Relaxed surfaces of MgSe (F-43m)

Miller indices refer to the conventional cell with roughly a = 5.9 Å. A slab's termination, or an adsorbate's site, needn't be the most stable one. Unless it was free, the lattice is the bulk crystal's, which may come from another functional.

A (211) slab (26 Mg and 26 Se atoms), relaxed in r2SCAN+rVV10 with the first 24 atoms held:
52
Lattice="8.3838 0 0 0 10.268 0 0 0 30.0512" pbc="T T F"
Se 0 4.278 12
Se 4.192 4.278 12
Mg 0 6.845 12
Mg 4.192 6.845 12
Se 2.096 0.856 13.21
Se 6.288 0.856 13.21
Mg 2.096 3.423 13.21
Mg 6.288 3.423 13.21
Mg 0 0 14.421
Mg 4.192 0 14.421
Se 0 7.701 14.421
Se 4.192 7.701 14.421
Se 2.096 4.278 15.631
Se 6.288 4.278 15.631
Mg 2.096 6.845 15.631
Mg 6.288 6.845 15.631
Se 0 0.856 16.841
Se 4.192 0.856 16.841
Mg 0 3.423 16.841
Mg 4.192 3.423 16.841
Mg 2.096 0 18.051
Mg 6.288 0 18.051
Se 2.096 7.701 18.051
Se 6.288 7.701 18.051
Se 8.383 7.461 7.067
Se 2.135 3.928 8.243
Se 6.248 3.929 8.243
Mg 1.758 6.294 8.41
Mg 6.623 6.294 8.411
Mg 0.002 8.83 9.077
Se 4.192 0.696 9.385
Mg 4.192 3.242 9.545
Mg 0 3.391 9.48
Se 0 0.856 9.837
Se 2.049 7.712 10.622
Se 6.334 7.712 10.623
Mg 2.26 0.14 10.795
Mg 6.123 0.14 10.795
Se 4.238 4.277 19.256
Se 8.328 4.272 19.256
Mg 0.011 6.861 19.349
Mg 4.183 6.867 19.35
Mg 2.091 3.39 20.161
Se 2.094 0.871 20.547
Se 6.292 0.878 20.461
Mg 6.28 3.482 20.718
Mg 4.243 9.942 21.268
Mg 8.335 9.933 21.277
Se 0.102 7.56 21.781
Se 4.089 7.569 21.78
Mg 6.286 6.464 22.432
Se 6.29 4.114 23.043
